Relaxed structures: InAs/In0.5Al0.5As0.875Sb0.125 on InAs0.75P0.25(001)

Each layer is strained to the substrate's lattice, and an alloy is one quasirandom cell.

Bulk In0.5Al0.5As0.875Sb0.125, strained in its (001) plane (8 Al, 14 As, 8 In and 2 Sb atoms), relaxed in r2SCAN+rVV10:
32
Lattice="8.5362 0 0 0 8.5362 0 0 0 11.6139" pbc="T T T"
Al 4.139 4.306 0.598
Al 0.143 4.417 0.665
In 0.023 8.411 0.748
Al 4.226 8.494 0.688
Sb 6.396 4.281 1.981
As 2.16 4.405 2.098
As 6.27 8.517 2.092
As 2.255 8.421 2.197
In 2.167 2.168 3.582
Al 2.178 6.387 3.602
In 6.365 2.084 3.661
In 6.349 6.444 3.688
As 0.123 6.416 4.996
As 0.017 2.116 5.111
As 4.131 6.296 5.107
As 4.247 2.228 5.22
In 0.039 4.301 6.584
Al 4.236 4.312 6.57
In 0.057 8.498 6.611
In 4.226 8.483 6.578
As 6.284 4.395 7.96
As 2.265 4.283 8.074
As 6.391 8.415 8.072
As 2.162 8.516 8.183
Al 2.266 2.142 9.388
In 6.271 2.167 9.415
Al 2.177 6.386 9.459
Al 6.361 6.371 9.463
As 0.016 6.318 10.732
Sb 0.107 2.215 10.861
As 4.252 6.417 10.859
As 4.135 2.115 10.979

A superlattice of the two layers (12 Al, 45 As, 36 In and 3 Sb atoms), relaxed in r2SCAN:
96
Lattice="8.5362 0 0 0 8.5362 0 0 0 35.8604" pbc="T T T"
In 0.018 4.292 0.72
In 4.245 4.279 0.789
In 0.044 8.516 0.763
In 4.219 8.534 0.793
As 2.112 4.267 2.319
As 6.417 4.286 2.269
As 6.408 8.523 2.264
As 2.123 0.003 2.359
In 6.408 2.134 3.799
In 6.405 6.407 3.831
In 2.122 2.146 3.867
In 2.127 6.393 3.864
As 4.282 2.139 5.364
As 8.515 2.138 5.381
As 4.275 6.4 5.377
As 8.525 6.402 5.387
In 4.271 0.004 6.908
In 8.53 0.003 6.916
In 4.272 4.266 6.914
In 8.529 4.268 6.921
As 2.133 0.001 8.448
As 6.4 0 8.452
As 2.134 4.268 8.453
As 6.4 4.269 8.457
In 2.131 2.132 9.991
In 6.405 2.134 9.985
In 2.131 6.406 9.994
In 6.403 6.403 9.988
As 4.273 2.128 11.515
As 8.531 2.137 11.531
As 4.274 6.407 11.525
As 8.529 6.4 11.536
In 4.274 4.263 13.044
In 4.292 0.004 13.063
In 8.516 0.003 13.069
In 8.532 4.266 13.08
As 2.139 0.003 14.563
As 6.402 0.014 14.645
As 2.154 4.263 14.585
As 6.383 4.255 14.61
In 2.157 2.117 16.106
In 2.16 6.416 16.094
In 6.378 6.387 16.149
In 6.381 2.152 16.199
As 0.028 6.331 17.623
As 4.222 2.111 17.75
As 0.047 2.205 17.663
As 4.242 6.426 17.713
Al 0.14 4.283 18.981
Al 4.15 4.284 18.994
In 0.025 8.52 19.12
Al 4.243 8.521 19.094
Sb 6.417 4.257 20.35
As 2.141 4.359 20.448
As 6.286 0.003 20.485
As 2.253 8.448 20.569
Al 2.163 6.375 21.935
In 2.174 2.166 21.983
In 6.378 6.436 22.038
In 6.363 2.092 22.065
As 4.134 6.29 23.437
As 0.135 6.413 23.368
As 0.02 2.116 23.503
As 4.248 2.226 23.616
Al 4.236 4.322 24.933
In 4.226 8.464 24.943
In 0.043 4.304 24.963
In 0.06 8.492 24.99
As 6.28 4.399 26.326
As 2.272 4.287 26.443
As 6.389 8.41 26.445
As 2.167 8.512 26.558
Al 2.27 2.146 27.756
In 6.268 2.17 27.786
Al 2.179 6.381 27.832
Al 6.357 6.366 27.832
As 0.014 6.304 29.091
Sb 0.11 2.23 29.227
As 4.251 6.412 29.23
As 4.133 2.12 29.355
Al 4.136 4.311 30.594
Al 0.142 4.425 30.664
In 0.021 8.406 30.695
Al 4.222 8.49 30.667
Sb 6.391 4.291 31.983
As 6.281 8.508 32.043
As 2.16 4.418 32.103
As 2.237 8.408 32.157
In 2.145 2.149 33.537
In 6.384 2.062 33.621
Al 2.17 6.408 33.612
In 6.35 6.467 33.679
As 0.11 6.425 35.014
As 0.019 2.116 35.092
As 4.241 2.135 35.13
As 4.138 6.408 35.106
